Relaxed structures from a DFT study of N on O's site next to N on O's site in Al2O3 (R-3c)

They can include metastable forms, forms that only their symmetry keeps from distorting, and reference structures, such as a clean host or a free molecule. Many lattices were held, and may come from another functional. Learned potentials proposed many of the starting structures, and made any amorphous part.

A supercell with the defect (32 Al, 2 N and 46 O atoms), relaxed in r2SCAN:
80
Lattice="4.7596 8.2438 0 9.5191 0 0 4.7596 -2.7479 -8.6642" pbc="T T T"
Al 9.565 -0.027 -8.441
Al 11.895 4.113 -8.42
Al 16.662 4.102 -8.435
Al 14.304 -0.065 -8.342
O 5.7 -1.504 -7.654
O 10.443 -1.424 -7.593
O 7.95 -0.164 -7.623
O 12.606 -0.148 -7.568
O 10.268 1.479 -7.586
O 12.871 2.714 -7.597
O 8.11 2.764 -7.601
O 15.021 3.924 -7.584
O 10.262 3.995 -7.581
O 12.649 5.571 -7.597
O 17.38 5.577 -7.589
N 15.103 1.097 -7.056
Al 7.358 1.356 -6.776
Al 11.915 1.366 -6.727
Al 9.507 5.477 -6.739
Al 14.273 5.454 -6.73
Al 7.11 -1.38 -6.321
Al 11.872 -1.378 -6.263
Al 9.563 2.778 -6.254
Al 14.35 2.679 -6.183
N 6.193 0.232 -5.708
O 3.994 -1.51 -5.421
O 8.755 -1.489 -5.424
O 11.139 0.108 -5.418
O 8.632 1.399 -5.425
O 11.164 2.657 -5.408
O 8.805 4.241 -5.408
O 13.561 4.217 -5.407
O 10.978 5.498 -5.415
O 15.72 5.51 -5.406
O 13.261 1.408 -5.343
O 6.459 2.746 -5.33
Al 4.685 0.008 -4.603
Al 9.495 -0.006 -4.582
Al 11.904 4.129 -4.567
Al 7.159 4.181 -4.534
Al 11.868 1.389 -4.079
Al 7.093 1.457 -4.133
Al 9.534 5.503 -4.101
Al 14.266 5.497 -4.091
O 3.284 0 -3.257
O 8.009 0.024 -3.32
O 5.473 1.284 -3.252
O 10.252 7.002 -3.279
O 14.981 6.991 -3.252
O 10.23 1.266 -3.238
O 7.885 2.886 -3.202
O 12.61 2.877 -3.231
O 10.435 4.133 -3.228
O 5.683 4.156 -3.211
O 7.884 5.399 -3.231
O 12.615 5.392 -3.242
Al 4.754 2.767 -2.411
Al 9.528 2.752 -2.368
Al 7.124 6.882 -2.415
Al 11.899 6.893 -2.435
Al 4.766 0.025 -1.966
Al 9.52 0.008 -1.932
Al 7.156 4.113 -1.899
Al 11.896 4.117 -1.916
O 1.656 -0.128 -1.107
O 6.409 -0.133 -1.099
O 4.044 1.483 -1.111
O 8.788 1.478 -1.079
O 6.231 2.738 -1.072
O 10.985 2.741 -1.062
O 4.04 4.011 -1.084
O 6.432 5.608 -1.074
O 8.591 6.906 -1.113
O 13.352 6.867 -1.107
O 8.83 4.016 -1.006
O 11.152 5.574 -1.04
Al 2.405 1.353 -0.27
Al 4.776 5.49 -0.251
Al 9.465 5.584 -0.298
Al 7.147 1.348 -0.238

A supercell with the defect (32 Al, 2 N and 46 O atoms), relaxed in HSE06:
80
Lattice="4.7596 8.2438 0 9.5191 0 0 4.7596 -2.7479 -8.6642" pbc="T T T"
Al 9.567 -0.029 -8.441
Al 11.896 4.113 -8.418
Al 16.662 4.103 -8.437
Al 14.307 -0.063 -8.334
O 5.7 -1.508 -7.655
O 10.443 -1.426 -7.594
O 7.951 -0.165 -7.624
O 12.606 -0.149 -7.568
O 10.268 1.479 -7.586
O 12.873 2.712 -7.598
O 8.112 2.765 -7.603
O 15.022 3.92 -7.585
O 10.263 3.994 -7.582
O 12.649 5.57 -7.598
O 17.38 5.577 -7.591
N 15.111 1.077 -7.027
Al 7.365 1.356 -6.782
Al 11.915 1.366 -6.728
Al 9.505 5.475 -6.74
Al 14.272 5.452 -6.732
Al 7.106 -1.376 -6.319
Al 11.87 -1.379 -6.262
Al 9.564 2.779 -6.252
Al 14.353 2.674 -6.182
N 6.177 0.24 -5.728
O 3.992 -1.512 -5.422
O 8.753 -1.489 -5.425
O 11.137 0.108 -5.418
O 8.631 1.398 -5.428
O 11.164 2.657 -5.408
O 8.805 4.241 -5.408
O 13.562 4.216 -5.407
O 10.978 5.499 -5.414
O 15.719 5.51 -5.407
O 13.258 1.407 -5.343
O 6.46 2.747 -5.328
Al 4.684 0.007 -4.605
Al 9.494 -0.007 -4.584
Al 11.905 4.129 -4.569
Al 7.159 4.182 -4.535
Al 11.867 1.389 -4.078
Al 7.092 1.459 -4.134
Al 9.534 5.502 -4.1
Al 14.265 5.496 -4.091
O 3.284 0 -3.258
O 8.008 0.026 -3.323
O 5.473 1.284 -3.253
O 10.253 7.003 -3.28
O 14.98 6.991 -3.253
O 10.23 1.266 -3.237
O 7.886 2.886 -3.201
O 12.61 2.877 -3.23
O 10.435 4.132 -3.228
O 5.683 4.156 -3.21
O 7.884 5.398 -3.231
O 12.615 5.392 -3.243
Al 4.754 2.768 -2.413
Al 9.529 2.752 -2.367
Al 7.124 6.881 -2.417
Al 11.901 6.894 -2.438
Al 4.767 0.026 -1.967
Al 9.52 0.009 -1.931
Al 7.157 4.112 -1.898
Al 11.897 4.117 -1.915
O 1.656 -0.129 -1.108
O 6.41 -0.133 -1.1
O 4.045 1.483 -1.112
O 8.789 1.478 -1.079
O 6.231 2.737 -1.072
O 10.985 2.743 -1.059
O 4.041 4.011 -1.084
O 6.433 5.608 -1.074
O 8.591 6.907 -1.114
O 13.352 6.868 -1.109
O 8.833 4.016 -1.003
O 11.152 5.574 -1.04
Al 2.405 1.352 -0.271
Al 4.777 5.49 -0.253
Al 9.465 5.586 -0.303
Al 7.15 1.348 -0.239

A supercell with the defect (32 Al, 2 N and 46 O atoms), relaxed in PBEsol:
80
Lattice="4.7596 8.2438 0 9.5191 0 0 4.7596 -2.7479 -8.6642" pbc="T T T"
Al 9.564 -0.025 -8.439
Al 11.899 4.114 -8.417
Al 16.663 4.107 -8.435
Al 14.303 -0.062 -8.34
O 5.7 -1.507 -7.659
O 10.442 -1.425 -7.594
O 7.946 -0.162 -7.622
O 12.603 -0.148 -7.57
O 10.266 1.481 -7.585
O 12.875 2.713 -7.594
O 8.115 2.772 -7.603
O 15.022 3.921 -7.583
O 10.264 3.995 -7.581
O 12.649 5.575 -7.598
O 17.38 5.581 -7.588
N 15.098 1.08 -7.034
Al 7.357 1.368 -6.781
Al 11.915 1.365 -6.727
Al 9.508 5.477 -6.74
Al 14.272 5.453 -6.733
Al 7.107 -1.371 -6.317
Al 11.872 -1.379 -6.261
Al 9.564 2.779 -6.252
Al 14.348 2.676 -6.183
N 6.176 0.24 -5.726
O 3.994 -1.513 -5.42
O 8.754 -1.491 -5.425
O 11.14 0.108 -5.417
O 8.632 1.398 -5.424
O 11.166 2.655 -5.407
O 8.807 4.242 -5.408
O 13.562 4.216 -5.407
O 10.978 5.501 -5.415
O 15.718 5.509 -5.406
O 13.259 1.409 -5.339
O 6.467 2.743 -5.343
Al 4.685 0.007 -4.601
Al 9.495 -0.008 -4.585
Al 11.904 4.129 -4.57
Al 7.161 4.18 -4.537
Al 11.867 1.388 -4.074
Al 7.093 1.452 -4.139
Al 9.535 5.503 -4.099
Al 14.266 5.495 -4.09
O 3.285 -0.001 -3.255
O 8.008 0.023 -3.323
O 5.474 1.281 -3.254
O 10.253 7.004 -3.279
O 14.98 6.99 -3.252
O 10.228 1.264 -3.238
O 7.884 2.884 -3.206
O 12.61 2.877 -3.229
O 10.437 4.132 -3.229
O 5.686 4.155 -3.213
O 7.886 5.396 -3.228
O 12.616 5.389 -3.242
Al 4.756 2.766 -2.414
Al 9.528 2.751 -2.371
Al 7.124 6.88 -2.417
Al 11.9 6.89 -2.436
Al 4.766 0.024 -1.962
Al 9.518 0.008 -1.93
Al 7.159 4.112 -1.897
Al 11.899 4.116 -1.913
O 1.656 -0.13 -1.108
O 6.409 -0.134 -1.098
O 4.045 1.485 -1.111
O 8.788 1.48 -1.081
O 6.23 2.737 -1.074
O 10.983 2.743 -1.061
O 4.042 4.011 -1.083
O 6.434 5.608 -1.075
O 8.59 6.906 -1.11
O 13.351 6.868 -1.108
O 8.832 4.013 -1.005
O 11.155 5.574 -1.04
Al 2.404 1.353 -0.271
Al 4.778 5.492 -0.254
Al 9.47 5.579 -0.297
Al 7.147 1.35 -0.24

A supercell with the defect (32 Al, 2 N and 46 O atoms), relaxed in RPBE:
80
Lattice="4.7596 8.2438 0 9.5191 0 0 4.7596 -2.7479 -8.6642" pbc="T T T"
Al 9.565 -0.025 -8.439
Al 11.899 4.113 -8.417
Al 16.661 4.106 -8.434
Al 14.303 -0.061 -8.342
O 5.695 -1.505 -7.658
O 10.438 -1.424 -7.594
O 7.948 -0.158 -7.621
O 12.606 -0.144 -7.57
O 10.268 1.478 -7.585
O 12.869 2.714 -7.593
O 8.109 2.771 -7.602
O 15.024 3.926 -7.581
O 10.266 3.998 -7.581
O 12.651 5.571 -7.597
O 17.381 5.577 -7.588
N 15.097 1.095 -7.056
Al 7.353 1.367 -6.78
Al 11.915 1.366 -6.727
Al 9.507 5.477 -6.739
Al 14.273 5.454 -6.732
Al 7.107 -1.371 -6.317
Al 11.872 -1.378 -6.261
Al 9.563 2.778 -6.252
Al 14.348 2.678 -6.183
N 6.186 0.235 -5.714
O 3.993 -1.508 -5.42
O 8.751 -1.487 -5.424
O 11.138 0.105 -5.417
O 8.635 1.398 -5.423
O 11.163 2.659 -5.407
O 8.805 4.239 -5.407
O 13.559 4.213 -5.407
O 10.983 5.502 -5.414
O 15.723 5.51 -5.406
O 13.263 1.41 -5.341
O 6.464 2.747 -5.344
Al 4.687 0.008 -4.603
Al 9.495 -0.008 -4.585
Al 11.904 4.129 -4.569
Al 7.161 4.18 -4.536
Al 11.867 1.388 -4.074
Al 7.093 1.451 -4.14
Al 9.535 5.503 -4.099
Al 14.265 5.495 -4.09
O 3.281 -0.002 -3.255
O 8.004 0.023 -3.323
O 5.476 1.285 -3.255
O 10.256 7.001 -3.28
O 14.982 6.987 -3.252
O 10.23 1.267 -3.238
O 7.886 2.88 -3.206
O 12.611 2.873 -3.229
O 10.433 4.133 -3.228
O 5.682 4.155 -3.213
O 7.888 5.399 -3.228
O 12.617 5.393 -3.241
Al 4.756 2.766 -2.414
Al 9.528 2.751 -2.372
Al 7.124 6.879 -2.416
Al 11.9 6.891 -2.435
Al 4.766 0.023 -1.963
Al 9.518 0.008 -1.931
Al 7.159 4.112 -1.897
Al 11.898 4.116 -1.912
O 1.655 -0.127 -1.108
O 6.407 -0.131 -1.098
O 4.043 1.481 -1.11
O 8.785 1.476 -1.081
O 6.234 2.737 -1.074
O 10.986 2.743 -1.06
O 4.04 4.014 -1.082
O 6.432 5.604 -1.074
O 8.596 6.904 -1.109
O 13.355 6.868 -1.108
O 8.829 4.015 -1.004
O 11.152 5.569 -1.037
Al 2.404 1.353 -0.271
Al 4.778 5.492 -0.253
Al 9.47 5.577 -0.292
Al 7.147 1.349 -0.24
